Relaxed structures: amorphous Fe66B20W14

A learned potential made each cell by melting and quenching, and DFT then relaxed it at 0 K.

A cell of the glass, with its volume free (20 B, 66 Fe and 14 W atoms), relaxed in r2SCAN:
100
Lattice="10.3445 0 0 0 10.3445 0 0 0 10.3445" pbc="T T T"
B 3.02 6.475 0.024
Fe 8.925 1.937 0.101
Fe 3.468 4.47 0.08
Fe 8.66 5.876 0.447
Fe 7.398 3.779 0.615
B 5.584 5.021 0.616
Fe 9.908 4.023 0.97
Fe 4.001 8.368 0.974
Fe 6.534 9.194 0.977
Fe 5.213 2.969 1.073
Fe 1.68 7.8 1.149
W 9.192 8.09 1.12
Fe 0.35 10.006 1.05
Fe 4.775 0.428 1.512
Fe 2.956 2.153 1.471
Fe 6.497 6.714 1.483
Fe 0.476 1.952 1.729
Fe 3.916 6.08 1.937
Fe 1.795 4.325 1.951
Fe 0.083 6.121 2.019
Fe 8.695 0.275 2.092
Fe 6.957 1.866 2.084
B 3.832 3.939 2.15
B 8.823 2.778 2.183
Fe 2.473 10.017 2.522
Fe 8.122 4.901 2.616
Fe 5.757 4.566 2.849
B 2.949 7.837 2.893
Fe 7.646 8.529 3.034
B 0.446 0.332 3.108
Fe 4.968 8.485 3.068
Fe 0.652 8.574 3.308
Fe 4.68 2.249 3.406
B 6.765 6.644 3.531
Fe 1.989 1.971 3.572
Fe 10.131 4.068 3.592
Fe 1.729 6.265 3.634
W 6.449 0.157 3.785
Fe 9.446 1.75 3.994
Fe 3.278 4.269 4.06
W 9.078 6.842 4.069
Fe 7.269 2.768 4.334
Fe 3.934 0.084 4.375
W 4.712 6.459 4.521
Fe 9.196 9.743 4.627
Fe 7.177 5.185 4.927
Fe 2.72 8.392 4.929
Fe 1.209 0.457 5.12
B 4.85 8.657 5.134
B 0.776 7.328 5.192
B 5.567 1.571 5.313
Fe 1.417 3.461 5.343
Fe 5.277 3.759 5.303
Fe 6.86 7.951 5.396
Fe 0.005 5.48 5.72
Fe 2.589 6.019 5.846
B 0.866 8.917 5.858
Fe 7.595 0.768 5.963
B 9.643 1.228 5.968
W 3.399 1.885 5.951
Fe 9.26 3.305 6.052
B 3.355 4.181 6.287
W 9.256 7.947 6.534
Fe 5.267 10.139 6.472
Fe 8.172 5.796 6.877
Fe 7.082 3.713 7.036
Fe 5.671 5.863 7.01
Fe 4.233 7.826 6.993
Fe 0.764 2.056 7.243
B 4.865 3.934 7.248
Fe 10.096 10.093 7.202
Fe 1.354 7.336 7.342
W 2.457 9.791 7.296
Fe 1.357 4.526 7.489
Fe 5.708 1.861 7.65
B 10.167 5.93 7.712
B 6.906 0.042 7.896
B 3.904 0.938 7.936
Fe 8.534 1.553 7.947
Fe 6.845 8.003 7.901
Fe 3.208 3.159 8.112
Fe 3.373 5.632 8.232
B 2.273 1.397 8.51
W 9.382 4.018 8.722
Fe 9.059 7.115 8.865
B 7.364 2.976 9.018
Fe 7.148 5.486 9.094
Fe 2.829 8.02 9.118
W 5.083 9.643 9.083
Fe 5.463 3.847 9.162
Fe 0.351 0.821 9.296
Fe 0.52 8.699 9.257
W 8.341 9.679 9.444
W 5.132 6.847 9.604
Fe 4.112 1.822 9.766
W 1.37 3.062 9.833
W 0.932 5.912 9.783
Fe 6.589 1.255 10.026
B 7.349 7.596 10.016
W 2.571 10.257 10.203

A cell of the glass, with its volume free (20 B, 66 Fe and 14 W atoms), relaxed in r2SCAN:
100
Lattice="10.3722 0 0 0 10.3722 0 0 0 10.3722" pbc="T T T"
Fe 5.658 7.722 0.102
B 1.688 8.121 0.11
Fe 5.898 1.983 0.224
Fe 2.051 10.358 0.363
Fe 4.51 10.101 0.538
Fe 10.246 7.214 0.584
Fe 7.796 3.433 0.911
Fe 6.87 9.932 1.018
W 1.353 3.141 1.127
Fe 9.877 9.941 1.134
W 1.906 5.836 1.214
Fe 3.365 8.074 1.208
Fe 3.392 1.766 1.518
Fe 9.848 1.892 1.671
Fe 4.454 5.927 1.799
W 7.018 5.93 1.781
B 6.889 8.107 1.834
W 9.585 4.997 1.894
B 3.19 3.927 2.136
B 1.224 0.683 2.155
Fe 1.176 8.609 2.179
Fe 7.684 1.427 2.26
W 5.445 3.541 2.316
W 8.938 8.036 2.433
Fe 5.376 0.852 2.494
Fe 5.094 8.68 2.55
Fe 3.09 10.085 2.837
Fe 1.345 4.409 3.417
Fe 7.296 9.673 3.397
Fe 2.848 7.317 3.521
Fe 10.059 0.032 3.623
B 8.575 6.214 3.552
B 5.648 5.364 3.691
W 9.302 2.858 3.76
Fe 7.523 4.47 3.785
Fe 3.622 4.892 3.83
Fe 0.276 6.57 3.796
W 1.56 1.943 3.937
Fe 6.551 7.383 4.028
Fe 4.058 1.981 4.279
Fe 6.515 2.137 4.279
B 4.304 8.312 4.511
Fe 5.353 10.129 4.701
Fe 0.979 8.643 4.763
Fe 8.752 8.143 5.01
Fe 8.163 0.729 5.051
Fe 2.978 10.05 5.174
B 6.603 5.501 5.3
Fe 5.32 3.886 5.437
Fe 2.04 6.054 5.384
Fe 0.183 4.458 5.548
Fe 4.739 6.345 5.46
B 0.993 0.353 5.578
Fe 8.597 5.879 5.629
Fe 2.806 3.689 5.81
Fe 10.063 1.911 5.873
B 5.33 8.29 5.881
Fe 7.919 3.482 6.132
B 6.766 7.162 6.143
Fe 3.151 7.807 6.442
Fe 7.015 9.322 6.425
Fe 5.702 1.424 6.542
Fe 9.646 9.726 6.452
Fe 0.191 7.144 6.696
Fe 2.556 1.439 6.798
Fe 1.602 9.382 7.111
B 1.415 5.315 7.189
Fe 4.328 9.837 7.165
Fe 8.016 1.214 7.333
Fe 0.996 3.248 7.452
W 6.668 5.369 7.539
B 9.329 2.862 7.639
W 3.78 5.31 7.57
Fe 8.242 7.624 7.658
Fe 9.614 5.063 7.889
Fe 5.385 7.546 7.902
Fe 0.166 1.037 8.021
B 3.163 3.177 8.115
Fe 5.286 3.286 8.073
B 8.425 9.708 8.237
B 2.275 0.186 8.566
B 6.397 1.657 8.611
Fe 7.637 3.337 8.787
Fe 1.429 6.831 8.796
Fe 4.157 1.268 8.937
W 6.253 9.875 8.878
B 9.696 6.96 8.965
Fe 3.272 8.806 9.115
W 0.086 9.116 9.13
Fe 1.732 4.575 9.168
Fe 1.931 2.055 9.34
Fe 9.865 3.242 9.737
Fe 3.704 6.474 9.72
Fe 8.281 5.616 9.85
W 8.404 0.942 9.911
Fe 5.929 4.939 10.056
B 0.077 5.34 10.074
Fe 8.146 8.244 10.091
B 0.248 1.082 10.164
W 3.792 3.824 10.32

A cell of the glass, with its volume free (20 B, 66 Fe and 14 W atoms), relaxed in r2SCAN:
100
Lattice="10.3761 0 0 0 10.3761 0 0 0 10.3761" pbc="T T T"
Fe 5.812 3.483 0.049
B 2.077 5.242 0.016
Fe 10.368 5.756 0.143
Fe 9.518 3.453 0.343
Fe 0.378 8.385 0.348
Fe 1.91 0.387 0.417
Fe 8.323 1.385 0.365
Fe 6.402 7.215 0.522
Fe 7.807 5.114 0.601
Fe 3.217 8.398 0.719
B 10.225 0.079 1.03
Fe 5.9 1.063 1.014
B 5.746 5.229 1.197
W 3.643 4.228 1.252
Fe 8.433 9.312 1.352
B 2.561 2.246 1.675
Fe 9 6.974 1.689
Fe 0.445 1.931 1.764
Fe 1.154 4.254 1.788
Fe 1.872 6.691 1.752
W 5.692 9.06 1.921
Fe 3.658 0.272 2.004
Fe 4.51 6.679 1.983
B 8.895 2.394 2.225
Fe 6.937 3.382 2.242
Fe 1.394 9.584 2.41
Fe 9.12 4.524 2.562
Fe 4.586 2.266 2.726
Fe 6.988 6.209 2.755
Fe 7.161 0.806 2.936
Fe 3.384 8.5 3.059
Fe 10.135 8.19 3.283
W 9.579 0.503 3.426
Fe 1.925 1.43 3.528
Fe 2.61 3.795 3.646
W 5.123 4.712 3.624
Fe 0.759 5.627 3.692
Fe 7.587 8.646 3.66
B 8.283 2.644 3.785
B 1.665 7.627 3.784
Fe 5.359 7.538 4.038
B 3.067 10.262 4.067
Fe 10.375 3.237 4.189
Fe 5.212 10.32 4.174
Fe 3.146 6.219 4.289
Fe 9.023 6.427 4.322
Fe 6.346 2.325 4.596
W 7.589 4.549 4.847
Fe 1.097 9.501 4.808
B 7.126 6.927 4.956
B 0.479 1.254 5.079
Fe 7.689 0.08 5.3
B 1.742 2.52 5.303
W 3.96 2.461 5.364
W 3.402 8.448 5.493
B 3.899 4.771 5.625
Fe 9.206 8.479 5.619
Fe 0.899 7.01 5.656
Fe 8.753 2.185 5.795
B 5.55 4.017 5.761
Fe 1.82 4.6 5.88
Fe 6.211 8.612 6.022
Fe 2.459 0.55 6.055
Fe 5.508 6.081 6.144
B 0.363 2.472 6.363
Fe 9.771 4.645 6.359
Fe 5.86 0.965 6.47
Fe 9.978 0.205 6.677
Fe 7.806 6.479 6.989
W 3.025 6.492 7.246
W 7.151 3.571 7.33
Fe 1.324 8.859 7.287
Fe 2.088 2.885 7.437
Fe 8.013 8.963 7.645
Fe 3.821 9.408 7.598
W 4.482 3.799 7.758
Fe 7.89 0.947 7.876
Fe 4.013 1.31 7.857
W 10.151 7.064 7.968
B 4.892 5.884 8.095
B 5.835 10.094 8.107
W 9.77 2.555 8.337
W 1.555 0.728 8.46
Fe 1.031 4.811 8.474
W 5.731 7.842 8.459
Fe 8.862 4.99 8.709
Fe 6.049 1.693 9.014
Fe 6.49 5.378 9.099
B 3.575 7.987 9.06
B 2.286 9.169 9.317
Fe 9.567 9.974 9.29
Fe 1.791 7.039 9.395
B 7.771 3.213 9.499
Fe 8.357 7.435 9.656
Fe 7.007 9.723 9.842
Fe 4.419 10.019 9.841
Fe 4.091 6.121 9.99
Fe 1.619 3.034 10.096
B 0.082 1.419 10.164
Fe 3.803 1.993 10.296

A cell of the glass, with its volume free (20 B, 66 Fe and 14 W atoms), relaxed in r2SCAN:
100
Lattice="10.3637 0 0 0 10.3637 0 0 0 10.3637" pbc="T T T"
Fe 7.21 1.141 0.129
Fe 9.571 1.778 0.247
Fe 8.763 6.816 0.441
Fe 3.193 4.704 0.489
W 10.011 9.609 0.493
Fe 4.997 8.981 0.728
Fe 2.32 9.806 0.665
B 5.044 0.775 0.787
Fe 6.816 4.348 0.915
W 0.791 5.632 0.925
Fe 3.305 2.029 1.15
B 0.056 3.425 1.227
B 8.563 2.995 1.424
B 6.747 8.011 1.506
Fe 1.032 1.212 1.688
Fe 4.931 6.537 1.734
Fe 1.084 7.956 1.891
B 3.265 8.344 1.893
Fe 6.635 10.14 2.086
Fe 9.119 4.824 2.217
Fe 8.583 0.974 2.349
Fe 5.759 2.089 2.286
Fe 1.837 3.657 2.287
Fe 8.566 8.533 2.29
Fe 4.299 3.999 2.362
Fe 2.749 6.134 2.624
B 9.806 6.788 2.571
Fe 7.304 6.183 2.654
Fe 4.282 10.24 2.698
Fe 10.085 2.752 3.043
B 6.131 4.473 3.056
Fe 2.037 9.893 3.22
Fe 7.683 3.204 3.305
Fe 3.027 1.791 3.643
Fe 0.685 5.261 3.714
W 6.1 8.245 3.68
Fe 10.109 9.634 3.695
B 0.828 1.187 3.756
B 7.047 1.365 3.932
Fe 3.438 8.079 3.861
Fe 4.915 5.839 4.135
Fe 0.836 7.585 4.299
Fe 2.986 4.161 4.367
Fe 5.368 2.955 4.517
Fe 7.795 9.834 4.478
W 8.734 7.16 4.573
Fe 9.194 1.318 4.684
B 3.397 10.162 4.934
Fe 9.228 4.116 4.968
Fe 7.009 4.903 5.036
Fe 5.491 0.326 5.063
Fe 0.964 2.886 5.086
Fe 2.673 6.348 5.297
B 6.578 6.888 5.407
B 10.335 5.727 5.644
Fe 1.343 0.524 5.652
Fe 7.471 2.56 5.817
W 4.695 8.108 5.993
Fe 2.133 8.741 5.963
W 3.33 2.165 6.107
Fe 9.754 9.362 6.258
W 4.535 4.624 6.401
Fe 1.855 4.56 6.618
Fe 7.267 8.499 6.595
Fe 9.615 1.913 6.798
Fe 8.461 6.341 6.89
Fe 7.661 0.412 7.054
B 6.884 4.118 7.053
B 5.72 9.958 7.088
W 0.629 7.064 7.168
Fe 3.667 10.21 7.178
Fe 6.112 6.177 7.346
W 5.548 2.003 7.403
W 9.858 4.336 7.482
Fe 3.155 6.763 7.707
Fe 1.382 1.846 7.803
B 5.776 4.007 8.395
W 1.454 9.537 8.393
W 3.419 3.549 8.483
B 7.394 7.396 8.533
Fe 9.198 8.344 8.48
Fe 7.757 2.704 8.642
W 5.283 8.267 8.564
Fe 9.482 0.421 8.664
B 9.925 2.522 8.797
Fe 7.627 5.201 8.911
Fe 1.623 5.343 8.946
B 9.817 6.069 8.966
Fe 5.46 0.266 9.162
Fe 3.234 1.131 9.33
Fe 4.764 5.524 9.324
B 3.546 9.394 9.291
Fe 0.727 7.601 9.745
B 1.035 0.858 9.827
Fe 1.349 3.031 10.028
Fe 9.367 4.208 10.048
Fe 7.481 9.078 10.056
Fe 5.25 2.748 10.153
Fe 6.428 6.785 10.297
W 3.09 7.344 10.288
